Relaxed structures: I4/mmm TaNi2(001) on R-3m BaNiF6(10-10)

5 cells of TaNi2(001) on 1 of BaNiF6(10-10), with [120] along [0001]; the film is strained by +3.4% and −1.4% in the plane and −0.5% along its normal. The learned potential PET-MAD placed the film on the substrate, for up to three pairs of terminations. DFT then relaxed up to 6 Å on each side of the interface, with the rest of the substrate held and the rest of the film rigid, and the same atoms of each slab alone.

The interface (9 Ba, 54 F, 39 Ni and 15 Ta atoms), relaxed in r2SCAN+rVV10:
117
Lattice="6.913 0 0 0 7.2476 0 0 0 44.8" pbc="T T F"
F 4.551 0.002 6.689
F 6.704 1.224 7.379
F 6.718 6.045 7.373
Ni 5.646 0.003 8.075
Ba 2.163 0.003 8.261
F 4.587 1.271 8.795
F 0.101 3.626 8.827
F 4.596 5.967 8.784
F 2.233 2.408 9.44
F 2.23 4.847 9.441
F 6.691 0.001 9.547
Ni 1.189 3.625 10.21
Ba 4.68 3.625 10.257
F 0.163 2.381 10.958
F 0.164 4.865 10.963
F 2.381 7.245 10.957
F 2.292 3.623 11.624
F 4.507 6.014 11.649
F 4.504 1.238 11.651
Ni 3.453 0 12.379
Ba 6.901 0.001 12.363
F 4.701 3.624 13.04
F 2.397 1.238 13.093
F 2.397 6.009 13.093
F 4.516 0 13.808
F 6.82 2.386 13.755
F 6.82 4.862 13.755
Ba 2.304 3.624 14.47
Ni 5.761 3.624 14.47
F 0.093 0 15.133
F 4.701 2.386 15.185
F 4.701 4.862 15.185
F 2.212 1.238 15.848
F 2.212 6.009 15.848
F 6.82 3.624 15.9
Ni 1.152 0 16.562
Ba 4.609 0 16.562
F 2.397 3.624 17.225
F 0.093 1.238 17.277
F 0.093 6.009 17.277
F 4.516 2.386 17.94
F 4.516 4.862 17.94
F 2.212 0 17.992
Ba 0 3.624 18.655
Ni 3.456 3.624 18.655
F 4.701 0 19.317
F 2.397 2.386 19.369
F 2.397 4.862 19.369
F 6.82 1.238 20.032
F 6.82 6.009 20.032
F 4.516 3.624 20.084
Ni 5.77 0.005 20.747
Ba 2.329 7.238 20.717
F 4.72 6.018 21.53
F 4.719 1.228 21.58
F 0.069 3.534 21.585
F 0.007 0.014 22.139
F 2.192 4.813 22.193
F 2.179 2.289 22.371
Ba 4.548 3.66 22.719
Ni 1.132 3.601 23.023
F 0.05 4.872 23.715
F 2.45 7.093 23.692
F 6.888 2.428 23.869
F 2.212 3.687 24.453
F 4.574 5.75 24.478
Ba 6.78 0.006 24.573
Ni 3.269 6.715 25.208
F 2.027 0.51 26.057
F 4.972 1.401 26.101
F 4.012 6.263 26.893
F 0.731 5.419 26.952
Ni 4.669 1.869 27.846
Ni 1.747 0.597 27.898
Ni 0.349 3.091 27.903
Ni 3.293 4.46 27.871
Ni 5.909 6.05 27.951
Ta 1.1 5.377 29.012
Ta 3.861 6.839 29.06
Ta 6.634 1.085 29.207
Ta 2.492 2.52 29.184
Ta 5.238 3.908 29.267
Ni 1.799 0.228 30.392
Ni 4.527 1.7 30.408
Ni 3.136 4.769 30.42
Ni 5.954 6.131 30.416
Ni 0.454 3.312 30.45
Ni 6.647 1.085 31.699
Ni 2.494 2.49 31.702
Ni 5.222 3.919 31.72
Ni 1.085 5.413 31.712
Ni 3.879 6.857 31.691
Ta 1.792 0.327 33.016
Ta 4.557 1.776 33.016
Ta 0.409 3.226 33.016
Ta 3.174 4.675 33.016
Ta 5.939 6.125 33.016
Ni 6.63 1.051 34.315
Ni 2.482 2.501 34.315
Ni 5.247 3.95 34.315
Ni 1.099 5.4 34.315
Ni 3.865 6.849 34.315
Ni 1.789 0.327 35.575
Ni 4.554 1.777 35.575
Ni 0.407 3.226 35.575
Ni 3.172 4.676 35.575
Ni 5.937 6.125 35.575
Ta 6.626 1.046 36.916
Ta 2.478 2.496 36.916
Ta 5.243 3.945 36.916
Ta 1.095 5.395 36.916
Ta 3.861 6.844 36.916
Ni 1.786 0.322 38.123
Ni 4.551 1.771 38.123
Ni 0.403 3.221 38.123
Ni 3.168 4.67 38.123
Ni 5.934 6.12 38.123

The strained slab of I4/mmm TaNi2(001) alone (30 Ni and 15 Ta atoms), relaxed in r2SCAN+rVV10:
45
Lattice="6.913 0 0 0 7.2476 0 0 0 24" pbc="T T F"
Ni 1.812 0.315 6.898
Ni 4.577 1.764 6.898
Ni 0.429 3.214 6.898
Ni 3.195 4.664 6.898
Ni 5.96 6.113 6.898
Ta 6.651 1.04 8.117
Ta 2.504 2.489 8.117
Ta 5.269 3.939 8.117
Ta 1.121 5.388 8.117
Ta 3.886 6.838 8.117
Ni 1.812 0.315 9.426
Ni 4.578 1.765 9.426
Ni 0.43 3.214 9.426
Ni 3.195 4.664 9.426
Ni 5.96 6.113 9.426
Ni 6.652 1.04 10.692
Ni 2.504 2.49 10.692
Ni 5.269 3.939 10.692
Ni 1.121 5.389 10.692
Ni 3.886 6.838 10.692
Ta 1.812 0.315 12.001
Ta 4.578 1.764 12.001
Ta 0.43 3.214 12.001
Ta 3.195 4.663 12.001
Ta 5.96 6.113 12.001
Ni 6.651 1.039 13.299
Ni 2.503 2.489 13.299
Ni 5.268 3.939 13.299
Ni 1.12 5.388 13.299
Ni 3.885 6.837 13.299
Ni 1.81 0.315 14.559
Ni 4.575 1.765 14.559
Ni 0.427 3.214 14.559
Ni 3.193 4.664 14.559
Ni 5.958 6.113 14.559
Ta 6.647 1.034 15.9
Ta 2.499 2.484 15.9
Ta 5.264 3.933 15.9
Ta 1.116 5.383 15.9
Ta 3.881 6.832 15.9
Ni 1.807 0.31 17.107
Ni 4.572 1.76 17.107
Ni 0.424 3.209 17.107
Ni 3.189 4.659 17.107
Ni 5.955 6.108 17.107
